Relaxed crystal structures

RuVO4 (I41md), relaxed in r2SCAN+U:
{"group": "I4_1md", "cell": {"a": 6.517, "c": 5.749}, "sites": [["Ru", "4a", 0, 0, 0], ["V", "4a", 0, 0, 0.4761], ["O", "8b", 0, 0.3012, 0.992], ["O", "8b", 0, 0.2913, 0.5029]]}

VTcO4 (I41md), relaxed in r2SCANh:
{"group": "I4_1md", "cell": {"a": 6.414, "c": 6.037}, "sites": [["Tc", "4a", 0, 0, 0], ["V", "4a", 0, 0, 0.5005], ["O", "8b", 0, 0.3074, 0.9942], ["O", "8b", 0, 0.2973, 0.5019]]}

VTc2O6 (P42/mnm), relaxed in r2SCAN+U:
{"group": "P4_2/mnm", "cell": {"a": 4.599, "c": 9.048}, "sites": [["V", "2a", 0, 0, 0], ["Tc", "4e", 0, 0, 0.3341], ["O", "4f", 0.293, 0.293, 0], ["O", "8j", 0.3063, 0.3063, 0.335]]}

V3Tc2O10 (P42/mnm), relaxed in r2SCAN+U:
{"group": "P4_2/mnm", "cell": {"a": 4.525, "c": 15.11}, "sites": [["V", "2a", 0, 0, 0], ["V", "4e", 0, 0, 0.4023], ["Tc", "4e", 0, 0, 0.1991], ["O", "4f", 0.2989, 0.2989, 0], ["O", "8j", 0.3068, 0.3068, 0.1982], ["O", "8j", 0.2989, 0.2989, 0.4019]]}
